Relaxed structures: P41212 SiO2(001) on R-3c AlF3(01-12)

1 cell of SiO2(001) on 1 of AlF3(01-12), with [010] along [2-1-10]; the film is strained by +0.9% and −3.2% in the plane and −0.1% along its normal. The learned potential PET-MAD placed the film on the substrate, for up to three pairs of terminations. DFT then relaxed up to 6 Å on each side of the interface, with the rest of the substrate held and the rest of the film rigid, and the same atoms of each slab alone.

The strained slab of P41212 SiO2(001) alone (22 O and 11 Si atoms), relaxed in r2SCAN+rVV10:
33
Lattice="4.7951 0 0 0 4.9969 0 0 0 32" pbc="T T F"
O 1.27 3.917 7.032
Si 4.788 4.267 7.763
O 4.169 0.736 7.957
O 3.932 3.272 8.686
Si 3.707 1.738 9.135
O 2.159 1.542 9.535
O 4.554 1.428 10.487
Si 1.313 1.224 10.873
O 1.552 4.686 11.316
O 1.715 2.19 12.101
Si 1.949 3.721 12.547
O 3.492 3.931 12.959
O 1.095 4.064 13.873
Si 4.346 4.269 14.284
O 4.112 0.803 14.732
O 3.969 3.301 15.518
Si 3.742 1.77 15.969
O 2.199 1.557 16.38
O 4.597 1.427 17.294
Si 1.345 1.222 17.707
O 1.577 4.689 18.157
O 1.723 2.19 18.941
Si 1.949 3.721 19.393
O 3.492 3.931 19.804
O 1.101 4.061 20.727
Si 4.346 4.263 21.129
O 4.115 0.799 21.58
O 3.976 3.298 22.367
Si 3.736 1.773 22.818
O 2.179 1.591 23.208
O 4.613 1.358 24.116
Si 1.294 0.749 24.255
O 1.72 4.524 25.033

The interface (12 Al, 36 F, 22 O and 11 Si atoms), relaxed in r2SCAN+rVV10:
81
Lattice="4.7951 0 0 0 4.9969 0 0 0 53.76" pbc="T T F"
F 4.311 1.122 6.863
F 1.519 2.048 8.244
F 1.106 4.502 8.189
Al 0.034 0.986 8.445
Al 2.393 3.463 8.794
F 3.426 4.879 8.907
F 3.85 2.482 8.956
F 0.468 0.884 10.299
F 1.852 3.39 10.438
F 3.352 1.811 11.74
F 3.835 4.304 11.736
Al 0.007 0.793 12.059
Al 2.402 3.288 12.138
F 0.957 2.273 12.456
F 1.441 4.771 12.456
F 4.311 0.692 13.835
F 2.882 3.191 13.835
F 1.441 1.61 15.214
F 0.957 4.108 15.214
Al 0 0.593 15.563
Al 2.398 3.092 15.563
F 3.839 2.075 15.913
F 3.354 4.573 15.913
F 0.484 0.494 17.292
F 1.913 2.993 17.292
F 3.354 1.412 18.671
F 3.839 3.911 18.671
Al 0 0.395 19.02
Al 2.398 2.894 19.02
F 0.957 1.877 19.37
F 1.441 4.376 19.37
F 4.311 0.297 20.749
F 2.882 2.795 20.749
F 1.476 1.201 22.116
F 0.97 3.718 22.275
Al 0.008 0.226 22.506
Al 2.431 2.691 22.478
F 3.908 1.742 22.724
F 3.352 4.204 22.844
F 2.115 2.378 24.221
F 0.332 0.327 24.276
F 4.022 3.517 25.572
F 1.709 4.138 25.844
Al 2.539 2.589 25.931
Al 0.194 0.03 26.079
F 3.531 1.117 26.143
F 1.148 1.587 26.433
F 2.707 3.137 27.825
O 0.133 4.455 27.766
Si 3.918 3.795 28.758
O 4.273 2.476 29.601
O 3.359 4.928 29.764
Si 4.06 1.176 30.537
O 0.745 0.83 31.075
O 3.156 1.453 31.843
Si 1.617 1.392 32.318
O 1.25 2.904 32.747
O 1.359 0.41 33.574
Si 0.987 3.893 33.996
O 4.239 3.684 34.408
O 1.841 3.551 35.322
Si 3.385 3.345 35.733
O 3.619 1.814 36.181
O 3.762 4.313 36.967
Si 3.989 0.848 37.418
O 0.737 1.06 37.829
O 3.134 1.19 38.743
Si 1.591 1.395 39.156
O 1.359 2.926 39.606
O 1.213 0.428 40.39
Si 0.987 3.893 40.842
O 4.239 3.684 41.253
O 1.838 3.567 42.177
Si 3.386 3.369 42.584
O 3.632 1.857 43.075
O 3.771 4.354 43.798
Si 4.016 0.877 44.289
O 0.767 1.112 44.69
O 3.121 1.1 45.622
Si 1.658 0.495 45.892
O 1.204 4.447 46.879

The strained slab of P41212 SiO2(001) alone (22 O and 11 Si atoms), relaxed in r2SCAN+rVV10:
33
Lattice="4.7951 0 0 0 4.9969 0 0 0 32" pbc="T T F"
O 0.794 3.693 6.694
Si 4.391 3.363 7.553
O 3.737 1.931 7.864
O 3.68 4.385 8.578
Si 4.027 0.889 9.063
O 0.782 1.029 9.494
O 3.183 1.219 10.402
Si 1.635 1.396 10.812
O 1.373 2.927 11.253
O 1.26 0.429 12.05
Si 1.006 3.896 12.491
O 4.258 3.687 12.902
O 1.86 3.553 13.817
Si 3.404 3.347 14.228
O 3.638 1.817 14.675
O 3.781 4.316 15.462
Si 4.008 0.85 15.912
O 0.756 1.063 16.323
O 3.153 1.193 17.238
Si 1.61 1.398 17.65
O 1.378 2.928 18.101
O 1.232 0.43 18.884
Si 1.006 3.896 19.336
O 4.258 3.687 19.747
O 1.857 3.569 20.672
Si 3.405 3.372 21.079
O 3.651 1.86 21.57
O 3.79 4.357 22.293
Si 4.035 0.879 22.784
O 0.786 1.115 23.184
O 3.14 1.103 24.117
Si 1.677 0.498 24.387
O 1.223 4.449 25.373
